Relaxed point defects in CaGeSe2 (Pnma)

Each is one defect in a periodic cell, named by the atoms that it adds and removes. Nearby atoms may have rearranged, and its site needn't be the most stable one. Unless it was free, the lattice is the bulk crystal's, which may come from another functional.

One Se vacancy (Ca16Ge16Se31, charge +2), relaxed in r2SCAN+rVV10:
63
Lattice="0 8.0696 -7.1624 0 -8.0696 -7.1624 -14.7146 0 0" pbc="T T T"
Ca -0.205 0.866 -12.503
Ca -7.404 0.977 -12.526
Ge -11.693 -0.956 -11.536
Se -5.687 -1.025 -11.426
Se -5.698 3.027 -11.438
Se -1.78 3.02 -11.263
Se -1.845 -1.082 -11.18
Ge -10.525 3.024 -11.224
Se -12.94 0.957 -10.372
Se -12.929 -3.068 -10.347
Se -9.147 1.094 -10.124
Se -9.035 -3.018 -10.002
Ge -3.08 -3.076 -9.892
Ge -3.074 1.004 -9.919
Ca -14.704 -5.046 -9.127
Ca -7.256 -5.041 -8.954
Ca -7.244 -0.991 -9.002
Ca -14.597 3.024 -9.011
Ca -7.244 3.029 -8.991
Ca -14.626 -1.023 -8.944
Ge -10.449 -2.933 -7.997
Ge -10.579 1.041 -7.874
Se -1.676 1.014 -7.886
Ge -10.58 5.008 -7.877
Se -1.674 5.03 -7.885
Se -1.619 -6.997 -7.846
Se -1.618 -3.097 -7.846
Se -5.561 -7.077 -7.607
Se -5.557 -3.005 -7.605
Se -5.582 1.02 -7.598
Se -5.582 5.04 -7.6
Se -9.167 -0.956 -6.786
Se -9.186 3.023 -6.759
Se -9.17 7.004 -6.787
Se -9.242 -5.044 -6.556
Se -12.958 3.026 -6.553
Se -13.034 -1.087 -6.507
Se -13.031 7.138 -6.509
Ge -4.279 -5.043 -6.318
Ge -4.289 -0.99 -6.327
Ge -4.294 3.029 -6.326
Ge -4.292 7.048 -6.328
Ca -0.055 1.014 -5.488
Ca -0.053 5.033 -5.488
Ca -7.402 -2.994 -5.363
Ca -0.207 -2.889 -5.34
Ca -7.45 1.021 -5.325
Ca -7.452 5.032 -5.326
Ge -11.693 -1.062 -4.372
Ge -11.621 3.025 -4.399
Se -5.685 -0.99 -4.264
Se -5.698 3.029 -4.248
Se -1.852 3.02 -4.114
Se -1.847 -0.947 -4.015
Se -12.944 -2.972 -3.208
Se -12.929 1.051 -3.185
Se -9.148 -3.115 -2.964
Ge -3.075 -3.031 -2.754
Se -9.036 1.001 -2.84
Ge -3.08 1.048 -2.727
Ca -14.627 -0.997 -1.782
Ca -7.247 -1.026 -1.84
Ge -10.451 0.914 -0.836

One Se vacancy (Ca16Ge16Se31, charge -2), loosely relaxed in r2SCAN+rVV10:
63
Lattice="0 8.0696 -7.1624 0 -8.0696 -7.1624 -14.7146 0 0" pbc="T T T"
Se -13.095 -0.928 -13.479
Ca -0.178 1.113 -12.67
Ca -7.46 0.995 -12.522
Ge -11.966 2.41 -11.578
Se -5.672 -1.018 -11.441
Se -5.687 3.023 -11.449
Se -1.75 -1.019 -11.217
Ge -12.341 0.104 -11.236
Se -1.769 3.083 -11.197
Se -12.877 -3.334 -10.25
Se -9.002 -3.027 -10.07
Se -8.87 0.994 -10.054
Ge -3.004 -2.996 -9.91
Ge -2.954 0.991 -9.911
Ca -14.353 -1.096 -9.075
Ca -14.439 3.072 -9.05
Ca -7.302 -5.056 -8.979
Ca -7.231 -1.034 -8.972
Ca -7.226 3.029 -8.975
Ca -14.675 -5.109 -8.939
Ge -10.474 -3.046 -8.065
Ge -10.355 0.964 -8.093
Se -1.426 0.968 -7.992
Ge -10.422 5.014 -8.015
Ge -10.437 -7.09 -7.9
Se -1.602 -2.974 -7.886
Se -1.843 -7.043 -7.849
Se -1.631 4.959 -7.818
Se -5.579 -7.064 -7.603
Se -5.548 -3.039 -7.587
Se -5.511 0.991 -7.575
Se -5.544 5.043 -7.586
Se -9.136 -0.995 -6.766
Se -9.125 2.999 -6.761
Se -9.15 -5.05 -6.739
Se -9.154 7.028 -6.716
Se -13.051 -5.004 -6.567
Se -12.996 -0.995 -6.511
Se -13.008 3 -6.539
Ge -4.282 -5.057 -6.336
Ge -4.283 -1.032 -6.294
Ge -4.27 3.033 -6.302
Ge -4.271 7.065 -6.334
Ca -0.04 0.998 -5.453
Ca -14.697 -2.977 -5.393
Ca -7.479 -3.041 -5.351
Ca -14.663 5.006 -5.365
Ca -7.473 0.997 -5.337
Ca -7.464 5.036 -5.35
Ge -11.679 2.959 -4.361
Ge -11.705 -1.049 -4.319
Se -5.709 -1.026 -4.263
Se -5.7 3.021 -4.267
Se -1.817 2.998 -4.075
Se -1.8 -0.987 -4.01
Se -12.963 0.969 -3.158
Se -13.026 -2.752 -3.023
Se -8.998 -3.049 -2.895
Se -9.033 0.988 -2.86
Ge -3.12 1.008 -2.83
Ge -3.011 -3.018 -2.697
Ca -7.301 -1.023 -1.803
Ca -14.666 -0.942 -1.627

One Se vacancy (Ca16Ge16Se31, charge +1, atomic moments summing to 0.5 μB), relaxed in r2SCAN+rVV10:
63
Lattice="0 8.0696 -7.1624 0 -8.0696 -7.1624 -14.7146 0 0" pbc="T T T"
Ca -7.43 1.025 -12.575
Ca -0.226 0.865 -12.498
Ge -11.675 -0.958 -11.579
Se -5.653 3.028 -11.463
Se -5.678 -0.972 -11.428
Se -1.778 3.019 -11.251
Se -1.854 -1.084 -11.16
Se -12.935 -3.061 -10.359
Se -12.967 0.956 -10.388
Ge -10.824 3.022 -10.368
Se -9.043 -3.002 -10.087
Se -9.038 1.059 -10.107
Ge -3.089 -3.086 -9.887
Ge -3.09 0.994 -9.909
Ca -14.688 -5.047 -9.145
Ca -7.324 -5.041 -9.002
Ca -7.29 -1.021 -8.981
Ca -14.619 3.023 -8.995
Ca -7.174 3.026 -9.01
Ca -14.617 -1.031 -8.946
Ge -10.381 -7.109 -7.972
Ge -10.377 -2.976 -7.972
Ge -10.586 1.348 -8.034
Ge -10.576 4.721 -8.031
Se -1.669 1.002 -7.882
Se -1.667 5.041 -7.881
Se -1.608 -6.992 -7.849
Se -1.604 -3.105 -7.848
Se -5.537 -7.054 -7.649
Se -5.534 -3.027 -7.648
Se -5.554 0.988 -7.617
Se -5.555 5.074 -7.62
Se -9.195 -5.045 -6.705
Se -9.168 -1.049 -6.745
Se -9.088 3.027 -6.738
Se -9.173 7.095 -6.747
Se -13.065 -1.101 -6.508
Se -12.989 3.024 -6.535
Se -13.065 7.15 -6.508
Ge -4.269 -5.043 -6.359
Ge -4.297 -1.027 -6.333
Ge -4.301 3.03 -6.334
Ge -4.298 7.084 -6.335
Ca -0.064 1.002 -5.469
Ca -0.064 5.042 -5.469
Ca -7.428 -3.039 -5.412
Ca -0.219 -2.895 -5.334
Ca -7.443 0.957 -5.35
Ca -7.44 5.099 -5.349
Ge -11.673 -1.059 -4.418
Ge -11.634 3.026 -4.379
Se -5.679 -1.039 -4.264
Se -5.713 3.03 -4.293
Se -1.856 3.016 -4.113
Se -1.851 -0.951 -3.999
Se -12.963 -2.969 -3.222
Se -12.934 1.044 -3.197
Se -9.039 -3.081 -2.945
Se -9.046 0.986 -2.924
Ge -3.088 -3.025 -2.747
Ge -3.088 1.049 -2.728
Ca -14.617 -0.991 -1.784
Ca -7.294 -0.992 -1.819

One Se vacancy (Ca16Ge16Se31, charge -1, atomic moments summing to 0.6 μB), loosely relaxed in r2SCAN+rVV10:
63
Lattice="0 8.0696 -7.1624 0 -8.0696 -7.1624 -14.7146 0 0" pbc="T T T"
Ca -0.306 1.026 -12.703
Ca -7.45 0.998 -12.475
Ge -12.177 -0.178 -11.489
Ge -12.17 2.245 -11.499
Se -5.649 -1.007 -11.418
Se -5.652 3.006 -11.418
Se -1.769 -1.022 -11.185
Se -1.767 3.063 -11.179
Se -12.934 -3.223 -10.249
Se -9.005 -3.02 -10.053
Se -8.945 0.999 -10.003
Ge -3.044 -3.027 -9.91
Ge -2.999 1.019 -9.9
Ca -7.281 -5.051 -8.975
Ca -14.497 -1.082 -9.008
Ca -7.226 -1.027 -8.97
Ca -7.223 3.024 -8.969
Ca -14.493 3.126 -9.003
Ca -14.674 -5.09 -8.932
Ge -10.409 -3.042 -8.008
Ge -10.345 0.998 -7.975
Se -1.476 1.021 -7.957
Ge -10.404 5.031 -8.007
Ge -10.39 -7.076 -7.926
Se -1.834 -7.048 -7.921
Se -1.653 -2.994 -7.861
Se -1.646 5.036 -7.85
Se -5.574 -7.067 -7.587
Se -5.533 -3.05 -7.582
Se -5.501 0.998 -7.58
Se -5.529 5.048 -7.583
Se -9.132 -5.048 -6.715
Se -9.094 -1.008 -6.725
Se -9.092 3 -6.724
Se -9.132 7.036 -6.711
Se -13.098 -5.075 -6.475
Se -13.005 -1.001 -6.526
Se -12.999 3.046 -6.523
Se -13.098 7.13 -6.467
Ge -4.276 -5.066 -6.329
Ge -4.252 -1.037 -6.311
Ge -4.248 3.033 -6.314
Ge -4.276 7.068 -6.331
Ca -0.022 1.022 -5.456
Ca -0.009 -2.984 -5.387
Ca 0.001 5.03 -5.385
Ca -7.427 -3.052 -5.322
Ca -7.405 0.997 -5.312
Ca -7.423 5.046 -5.322
Ge -11.681 -1.004 -4.36
Ge -11.674 3.046 -4.354
Se -5.652 -1.033 -4.254
Se -5.648 3.03 -4.256
Se -1.811 -0.984 -4.07
Se -1.811 3.02 -4.076
Se -12.943 1.022 -3.167
Se -12.941 -2.801 -3.09
Se -9.006 -3.056 -2.89
Se -9.018 0.995 -2.872
Ge -3.145 1.018 -2.88
Ge -3.041 -3.003 -2.734
Ca -7.28 -1.024 -1.81
Ca -14.671 -0.936 -1.763

One Ca vacancy (Ca15Ge16Se32, charge -2), loosely relaxed in r2SCAN+rVV10:
63
Lattice="0 8.0696 -7.1624 0 -8.0696 -7.1624 -14.7146 0 0" pbc="T T T"
Ca -7.431 1.007 -12.491
Ge -11.679 -0.983 -11.629
Ge -11.675 3.006 -11.624
Se -5.702 -1.014 -11.397
Se -5.702 3.03 -11.398
Se -1.786 -1.023 -11.205
Se -1.781 3.026 -11.208
Se -12.921 -3.041 -10.298
Se -12.808 1.013 -10.2
Se -9.032 1.006 -10.069
Se -9.029 -3.047 -10.049
Ge -2.997 -2.981 -9.958
Ge -2.997 1.004 -9.987
Ca -7.264 -5.049 -8.987
Ca -14.634 -0.99 -8.981
Ca -7.317 -1.026 -8.956
Ca -14.633 3.009 -8.982
Ca -7.315 3.041 -8.956
Ca -14.66 -5.074 -8.854
Ge -10.602 1.005 -8.152
Ge -10.446 -7.062 -7.962
Ge -10.451 -3.073 -7.96
Ge -10.448 5.083 -7.957
Se -1.674 1.007 -7.866
Se -1.719 -7.062 -7.822
Se -1.654 -2.993 -7.835
Se -1.652 5.008 -7.838
Se -5.567 -7.057 -7.573
Se -5.577 -3.022 -7.578
Se -5.605 1.01 -7.601
Se -5.576 5.046 -7.578
Se -9.118 -5.069 -6.735
Se -9.192 -1.062 -6.732
Se -9.192 3.069 -6.73
Se -9.119 7.078 -6.731
Se -12.977 -5.12 -6.491
Se -13.034 -1.011 -6.499
Se -13.032 3.031 -6.498
Se -12.988 7.147 -6.491
Ge -4.289 -5.042 -6.297
Ge -4.324 -0.995 -6.321
Ge -4.325 3.014 -6.325
Ge -4.288 7.062 -6.295
Ca -0.016 -3.121 -5.426
Ca -7.515 1.006 -5.369
Ca -0.083 1.009 -5.42
Ca -0.018 5.136 -5.427
Ca -7.459 -3.024 -5.333
Ca -7.458 5.038 -5.334
Ge -11.669 -1.012 -4.416
Ge -11.669 3.034 -4.412
Se -5.724 -0.992 -4.273
Se -5.724 3.008 -4.275
Se -1.731 -1.051 -4.041
Se -1.734 3.059 -4.039
Se -12.92 -3.002 -3.136
Se -12.935 1.012 -3.148
Se -9.027 -3.008 -2.883
Se -9.027 1.008 -2.885
Ge -2.989 -3.079 -2.799
Ge -2.997 1.005 -2.717
Ca -7.264 -1.001 -1.821
Ca -14.661 -0.976 -1.693

One Ge vacancy (Ca16Ge15Se32, charge -2), loosely relaxed in r2SCAN+rVV10:
63
Lattice="0 8.0696 -7.1624 0 -8.0696 -7.1624 -14.7146 0 0" pbc="T T T"
Ca -14.551 1.092 -12.61
Ca -7.461 1.008 -12.492
Ge -11.684 -0.974 -11.479
Se -5.705 -1.017 -11.424
Se -5.682 3.028 -11.426
Se -1.763 -0.995 -11.212
Se -1.695 3.024 -11.233
Se -12.957 -3.061 -10.323
Se -12.901 0.867 -10.228
Se -9.019 1.009 -10.062
Se -9.08 -3.044 -10.036
Ge -2.985 1.032 -9.957
Ge -3.033 -2.992 -9.907
Ca -7.323 -5.04 -8.988
Ca -7.319 -1.03 -8.982
Ca -14.502 3.027 -8.988
Ca -7.288 3.029 -8.983
Ca -14.679 -5.041 -8.897
Ca -14.631 -1.033 -8.903
Ge -10.456 0.99 -8.036
Ge -10.459 5.062 -8.039
Ge -10.507 -6.991 -7.907
Ge -10.512 -3.097 -7.904
Se -1.657 1.048 -7.874
Se -1.656 5.005 -7.875
Se -1.733 -7.076 -7.807
Se -1.734 -3.011 -7.806
Se -5.581 -7.052 -7.594
Se -5.578 -3.027 -7.592
Se -5.591 1.003 -7.59
Se -5.592 5.059 -7.591
Se -12.936 -5.038 -6.692
Se -9.148 -5.044 -6.701
Se -9.152 -1.022 -6.725
Se -9.161 3.023 -6.748
Se -9.152 7.072 -6.727
Se -12.993 -0.968 -6.487
Se -13.031 3.029 -6.492
Se -12.995 7.028 -6.485
Ge -4.297 -5.042 -6.338
Ge -4.314 -0.998 -6.319
Ge -4.325 3.031 -6.324
Ge -4.314 7.057 -6.321
Ca -14.551 -3.101 -5.446
Ca -0.065 1.007 -5.432
Ca -0.067 5.047 -5.432
Ca -7.46 -3.023 -5.33
Ca -7.507 1.006 -5.328
Ca -7.509 5.048 -5.328
Ge -11.675 3.029 -4.378
Ge -11.686 -1.036 -4.317
Se -5.704 -0.994 -4.259
Se -5.727 3.029 -4.275
Se -1.759 -1.028 -4.05
Se -1.821 3.023 -4.057
Se -12.956 1.052 -3.16
Se -12.897 -2.878 -3.063
Se -9.021 -3.024 -2.901
Se -9.079 1.029 -2.874
Ge -2.984 -3.05 -2.796
Ge -3.032 0.973 -2.745
Ca -7.32 -0.984 -1.821
Ca -14.63 -0.981 -1.741

One interstitial Se atom (Ca16Ge16Se33, charge -2), loosely relaxed in r2SCAN+rVV10:
65
Lattice="0 8.0696 -7.1624 0 -8.0696 -7.1624 -14.7146 0 0" pbc="T T T"
Se -10.314 1.157 -13.05
Ca -7.483 0.812 -12.459
Ca -0.03 0.951 -12.535
Ge -11.208 -0.975 -12.14
Ge -11.578 2.896 -11.692
Se -5.549 -1.061 -11.466
Se -5.757 2.931 -11.494
Se -1.751 -1.063 -11.194
Se -1.829 2.97 -11.172
Se -12.869 1.034 -10.344
Se -12.967 -3.264 -10.236
Se -8.806 -2.884 -10.222
Ge -3.062 -3.035 -9.916
Ge -3.032 0.938 -9.914
Se -8.884 0.965 -9.939
Ge -3.092 4.974 -9.855
Ca -7.325 -4.958 -8.95
Ca -14.478 -1.059 -8.972
Ca -7.056 -0.979 -8.963
Ca -7.172 2.989 -8.959
Ca -0.002 -5.113 -8.881
Ca -14.543 3.008 -8.949
Ge -10.372 -2.324 -8.38
Ge -10.798 -6.046 -8.21
Ge -10.358 4.731 -8.036
Se -1.688 -2.996 -7.861
Ge -10.283 0.97 -7.874
Se -1.606 0.951 -7.897
Se -1.816 -7.087 -7.776
Se -1.704 4.957 -7.803
Se -5.668 -7.078 -7.582
Se -5.492 -3.042 -7.551
Se -5.458 5.013 -7.642
Se -5.455 1.02 -7.48
Se -9.477 -4.214 -7.024
Se -8.926 -0.86 -6.69
Se -9.022 2.901 -6.694
Se -9.147 6.484 -6.746
Se -13.087 6.996 -6.587
Se -13.217 -5.011 -6.459
Se -13.03 2.949 -6.451
Se -13.052 -1.063 -6.446
Ge -4.221 7.083 -6.406
Ge -4.281 -5.132 -6.329
Ge -4.17 3.026 -6.272
Ge -4.23 -1.035 -6.221
Ca -0.155 -2.999 -5.372
Ca -0.102 0.952 -5.44
Ca -7.242 4.907 -5.357
Ca -0.005 4.969 -5.373
Ca -7.41 -3 -5.324
Ca -7.378 1.031 -5.166
Ge -11.753 -1.091 -4.289
Ge -11.74 2.944 -4.295
Se -5.644 -1.047 -4.163
Se -5.524 2.97 -4.153
Se -1.889 -1.018 -4.006
Se -1.819 2.967 -4.023
Se -13.07 0.924 -3.16
Se -13.107 -2.879 -3.091
Se -8.956 -3.148 -2.947
Se -9.01 1.038 -2.724
Ge -3.141 0.996 -2.741
Ca -7.381 -1.073 -1.78
Ca -0.042 -1.005 -1.725

One interstitial Se atom (Ca16Ge16Se33, charge -1, atomic moments summing to 0.7 μB), loosely relaxed in r2SCAN+rVV10:
65
Lattice="0 8.0696 -7.1624 0 -8.0696 -7.1624 -14.7146 0 0" pbc="T T T"
Se -10.27 0.981 -13.141
Ca -0.12 0.896 -12.586
Ca -7.429 0.904 -12.418
Ge -11.52 -0.897 -11.818
Ge -11.62 2.822 -11.773
Se -5.537 -0.997 -11.401
Se -5.738 3.027 -11.45
Se -1.768 -1.115 -11.192
Se -1.816 2.929 -11.181
Se -12.879 0.944 -10.398
Se -12.974 -3.282 -10.27
Se -8.841 -2.869 -10.177
Ge -3.074 -3.106 -9.928
Ge -3.043 0.902 -9.918
Se -8.928 1.038 -9.935
Ge -3.082 4.945 -9.874
Ca -14.545 -1.151 -8.961
Ca -14.577 2.959 -8.956
Ca -14.709 -5.173 -8.938
Ca -7.294 -4.925 -8.931
Ca -7.117 -0.929 -8.937
Ca -7.203 3.064 -8.939
Ge -10.747 -6.048 -8.288
Ge -10.387 -2.382 -8.296
Ge -10.374 4.932 -7.988
Se -1.696 -3.095 -7.865
Se -1.601 0.898 -7.902
Ge -10.294 1.082 -7.854
Se -1.774 -7.16 -7.838
Se -1.673 4.923 -7.834
Se -5.636 -7.025 -7.551
Se -5.452 5.06 -7.601
Se -5.507 -2.987 -7.543
Se -5.48 1.073 -7.502
Se -9.434 -4.278 -6.948
Se -8.993 -0.806 -6.668
Se -9.048 3.038 -6.671
Se -9.009 6.666 -6.725
Se -13.205 -5.098 -6.496
Se -13.05 -1.122 -6.476
Se -13.033 2.917 -6.484
Se -13.1 6.954 -6.537
Ge -4.222 7.126 -6.358
Ge -4.283 -5.06 -6.304
Ge -4.236 -0.981 -6.258
Ge -4.177 3.053 -6.269
Ca -0.087 0.899 -5.451
Ca -0.148 -3.07 -5.398
Ca -0.043 4.917 -5.392
Ca -7.417 -2.931 -5.302
Ca -7.224 4.988 -5.292
Ca -7.383 1.094 -5.193
Ge -11.708 -1.134 -4.359
Ge -11.722 2.925 -4.35
Se -5.632 -0.977 -4.19
Se -1.813 2.91 -4.053
Se -5.524 3.01 -4.146
Se -1.849 -1.084 -4.021
Se -13.005 -3.027 -3.156
Se -13.018 0.868 -3.184
Se -8.99 -3.059 -2.913
Ge -3.126 0.937 -2.777
Se -8.981 1.06 -2.728
Ca -14.689 -1.086 -1.763
Ca -7.285 -1.02 -1.798

One interstitial Ca atom (Ca17Ge16Se32, charge +2), relaxed in r2SCAN+rVV10:
65
Lattice="0 8.0696 -7.1624 0 -8.0696 -7.1624 -14.7146 0 0" pbc="T T T"
Ca -7.45 1.005 -12.639
Ca -14.556 1.009 -12.508
Ca -3.598 1.009 -12.39
Se -5.613 -1.041 -11.605
Se -5.613 3.055 -11.604
Ge -11.583 -1.04 -11.506
Ge -11.582 3.06 -11.505
Se -1.71 -0.959 -11.106
Se -1.709 2.973 -11.107
Se -12.917 -3.032 -10.239
Se -12.846 1.012 -10.211
Se -9.078 1.005 -10.211
Se -9.074 -3.025 -10.148
Ge -3.022 -3 -9.939
Ge -3.013 1.008 -9.479
Ca -7.357 -5.06 -9.078
Ca -7.345 -0.97 -9.148
Ca -7.345 2.984 -9.148
Ca -14.637 -5.027 -8.815
Ca -14.555 -1.014 -8.825
Ca -14.555 3.033 -8.825
Ge -10.432 1.004 -8.055
Ge -10.464 -7.065 -8.02
Ge -10.437 -3.015 -8.027
Ge -10.435 5.023 -8.027
Se -1.729 -2.998 -7.788
Se -1.73 5.013 -7.788
Se -5.524 -7.058 -7.741
Se -1.688 -7.063 -7.67
Se -5.654 -2.906 -7.741
Se -5.503 1.01 -7.69
Se -5.655 4.926 -7.74
Se -1.605 1.007 -7.619
Se -9.146 -5.028 -6.782
Se -9.118 -0.99 -6.827
Se -9.118 2.996 -6.827
Se -9.146 7.036 -6.782
Ge -4.367 -4.673 -6.698
Ge -4.365 6.69 -6.697
Se -12.947 -4.989 -6.448
Se -12.985 -0.988 -6.398
Se -12.985 3.011 -6.398
Se -12.947 7.011 -6.448
Ge -4.275 -0.962 -6.3
Ge -4.276 2.978 -6.3
Ca -7.483 -3 -5.401
Ca -0.031 -3.013 -5.357
Ca -7.453 1.005 -5.4
Ca -7.484 5.01 -5.402
Ca -0.033 5.031 -5.357
Ca -14.68 1.01 -5.229
Ge -11.606 -1.006 -4.311
Se -5.679 -1.002 -4.297
Ge -11.606 3.028 -4.311
Se -5.679 3.018 -4.296
Se -1.776 -1.002 -3.944
Se -1.776 3.014 -3.943
Se -12.915 -3.014 -3.075
Se -9.073 -3.035 -2.985
Se -12.878 1.012 -2.993
Se -9.098 1.005 -2.973
Ge -3.022 -3.056 -2.778
Ge -3.069 1.006 -2.662
Ca -7.357 -0.997 -1.915
Ca -14.637 -1.024 -1.653

One interstitial Ca atom (Ca17Ge16Se32, charge +1, atomic moments summing to 0.5 μB), relaxed in r2SCAN+rVV10:
65
Lattice="0 8.0696 -7.1624 0 -8.0696 -7.1624 -14.7146 0 0" pbc="T T T"
Ca -3.668 0.779 -12.571
Ca -7.439 1.05 -12.618
Ca -14.612 0.992 -12.507
Se -5.615 3.038 -11.551
Ge -11.606 3.051 -11.551
Ge -11.592 -1.052 -11.549
Se -5.659 -1.026 -11.537
Se -1.702 -1.005 -11.154
Se -1.79 2.934 -11.16
Se -12.934 -3.064 -10.287
Se -9.094 -2.966 -10.163
Se -12.843 0.999 -10.249
Se -9.053 1.085 -10.171
Ge -3.037 -2.952 -9.944
Ge -3.231 1.02 -9.473
Ca -7.32 -0.933 -9.13
Ca -7.241 3.043 -9.069
Ca -7.361 -4.96 -9.019
Ca -14.577 -1.025 -8.881
Ca -14.608 2.98 -8.909
Ca -14.64 -5.054 -8.849
Ge -10.424 -7.007 -8.055
Ge -10.401 1.049 -8.052
Ge -10.422 -2.959 -8.042
Ge -10.397 5.076 -8.044
Se -1.681 4.989 -7.852
Se -1.691 -3.012 -7.849
Se -5.47 0.963 -7.757
Se -5.625 5.115 -7.824
Se -1.691 -7.105 -7.707
Se -5.514 -6.811 -7.725
Se -5.643 -2.864 -7.697
Se -1.655 0.98 -7.702
Se -9.119 -0.957 -6.797
Se -9.114 3.04 -6.797
Se -9.153 7.11 -6.782
Se -9.175 -4.968 -6.745
Ge -4.388 -4.691 -6.648
Se -13.01 -5.009 -6.463
Se -13.04 2.966 -6.456
Se -12.973 7.014 -6.471
Se -13.05 -1.036 -6.43
Ge -4.284 -0.915 -6.378
Ge -3.992 5.761 -6.128
Ge -3.907 3.166 -5.814
Ca -7.443 -2.967 -5.361
Ca -0.117 -3.05 -5.359
Ca -7.395 1.044 -5.427
Ca -0.036 5.013 -5.401
Ca -7.448 5.072 -5.447
Ca -0.044 0.967 -5.297
Ge -11.648 -1.026 -4.375
Ge -11.638 3 -4.386
Se -5.652 -0.949 -4.307
Se -5.717 3.058 -4.209
Se -1.869 2.981 -3.979
Se -1.807 -1.028 -3.939
Se -12.931 -3.033 -3.114
Se -12.921 1.001 -3.069
Se -9.063 1.081 -2.982
Se -8.999 -2.958 -2.937
Ge -3.096 -3.091 -2.796
Ge -3.164 0.914 -2.612
Ca -7.256 -0.874 -1.869
Ca -14.625 -1.037 -1.704

One interstitial Ge atom (Ca16Ge17Se32, charge +4), loosely relaxed in r2SCAN+rVV10:
65
Lattice="0 8.0696 -7.1624 0 -8.0696 -7.1624 -14.7146 0 0" pbc="T T T"
Ca -14.598 0.927 -12.515
Ca -7.527 0.964 -12.443
Ge -11.543 -1.037 -11.558
Ge -11.542 3.032 -11.579
Se -5.578 -1.025 -11.364
Se -5.643 3.028 -11.417
Se -1.769 3.027 -11.412
Se -1.81 -1.133 -11.124
Se -12.894 -3.03 -10.312
Se -12.82 0.999 -10.277
Ge -3.307 -3.13 -10.184
Se -9.058 -2.997 -10.101
Se -9.047 1.037 -10.025
Ge -3.127 0.847 -9.903
Ca -7.388 -5.043 -9.069
Ca -7.346 -0.987 -8.987
Ca -14.485 -5.039 -8.926
Ca -14.484 -0.996 -8.918
Ca -14.49 3.03 -8.916
Ca -7.321 3.025 -8.905
Ge -10.417 -7.071 -7.985
Ge -10.419 -3.021 -7.985
Ge -10.432 1.029 -7.916
Se -1.642 0.984 -7.936
Ge -10.432 5.02 -7.917
Se -1.642 5.07 -7.936
Se -1.752 -6.994 -7.702
Se -1.751 -3.093 -7.7
Se -5.569 -7.003 -7.607
Se -5.565 -3.078 -7.609
Se -5.481 0.989 -7.621
Se -5.481 5.071 -7.622
Se -9.12 -5.046 -6.732
Se -9.122 -0.991 -6.701
Se -9.12 7.037 -6.701
Ge -2.452 -5.043 -6.571
Se -9.111 3.023 -6.641
Se -12.986 -5.038 -6.465
Se -12.94 -0.953 -6.49
Se -12.982 3.031 -6.489
Ge -4.167 3.029 -6.458
Se -12.94 7.015 -6.488
Ge -4.865 -5.042 -6.428
Ge -4.207 -0.961 -6.268
Ge -4.205 7.018 -6.265
Ca -14.598 -2.936 -5.352
Ca -0.025 1.026 -5.435
Ca -0.026 5.032 -5.434
Ca -7.527 -2.983 -5.283
Ca -7.369 1.017 -5.321
Ca -7.369 5.035 -5.323
Ge -11.543 -0.97 -4.395
Ge -11.574 3.033 -4.4
Se -5.577 -0.988 -4.202
Se -5.456 3.031 -4.229
Se -1.807 -0.886 -3.961
Se -1.792 3.023 -3.99
Se -12.894 1.027 -3.15
Se -12.82 -3.002 -3.113
Ge -3.305 1.106 -3.021
Se -9.046 -3.059 -2.862
Se -9.057 0.975 -2.939
Ge -3.126 -2.864 -2.741
Ca -14.486 -1.012 -1.753
Ca -7.346 -1.033 -1.827

One interstitial Ge atom (Ca16Ge17Se32, charge +2), relaxed in r2SCAN+rVV10:
65
Lattice="0 8.0696 -7.1624 0 -8.0696 -7.1624 -14.7146 0 0" pbc="T T T"
Ca -0.027 0.989 -12.555
Ca -7.765 1.059 -12.486
Ge -4.529 0.788 -12.259
Ge -11.626 -1.054 -11.564
Ge -11.657 2.993 -11.588
Se -5.679 2.999 -11.481
Se -1.785 -1.114 -11.325
Se -5.889 -0.926 -11.339
Se -1.777 3.035 -11.08
Se -12.915 -3.097 -10.278
Se -12.939 0.972 -10.299
Se -9.114 -2.954 -10.113
Ge -3.134 -3.145 -9.991
Se -9.193 1.12 -10.012
Ge -2.984 1.041 -9.915
Ca -7.391 -4.967 -9.016
Ca -7.469 -0.894 -8.951
Ca -7.315 3.053 -8.952
Ca -14.633 -5.106 -8.902
Ca -14.594 -1.08 -8.924
Ca -14.541 2.992 -8.887
Ge -10.489 -7.067 -8.041
Ge -10.508 -2.95 -8.032
Ge -10.452 5.031 -8.002
Se -1.742 -3.084 -7.918
Se -1.663 0.971 -7.888
Ge -10.533 1.075 -7.904
Se -1.782 -7.208 -7.782
Se -1.746 5.062 -7.768
Se -5.672 -2.889 -7.661
Se -5.526 4.981 -7.66
Se -5.598 1.012 -7.602
Se -5.65 -6.867 -7.526
Se -9.264 -4.967 -6.757
Se -9.241 -0.965 -6.657
Se -9.18 3.04 -6.679
Se -9.208 7.05 -6.748
Ge -4.327 -4.772 -6.599
Ge -3.065 6.984 -6.623
Se -13.073 -5.063 -6.494
Se -13.068 -1.057 -6.484
Se -13.001 2.944 -6.459
Se -13.037 7.007 -6.469
Ge -4.323 -0.954 -6.39
Ge -4.361 3.062 -6.383
Ca -0.115 -3.059 -5.424
Ca -7.539 -2.986 -5.351
Ca -0.071 0.95 -5.39
Ca -14.699 4.937 -5.378
Ca -7.43 5.057 -5.4
Ca -7.429 1.018 -5.299
Ge -11.636 -1.055 -4.42
Ge -11.591 2.977 -4.373
Se -5.646 -1.06 -4.247
Se -5.681 3.067 -4.235
Se -1.834 -1.052 -3.981
Se -1.813 2.905 -3.978
Se -12.946 -3.059 -3.164
Se -12.925 0.965 -3.128
Se -9.038 -2.989 -2.892
Ge -3.196 0.929 -2.883
Se -9.051 0.996 -2.898
Ge -3.226 -3.038 -2.81
Ca -14.577 -1.053 -1.758
Ca -7.249 -0.998 -1.781
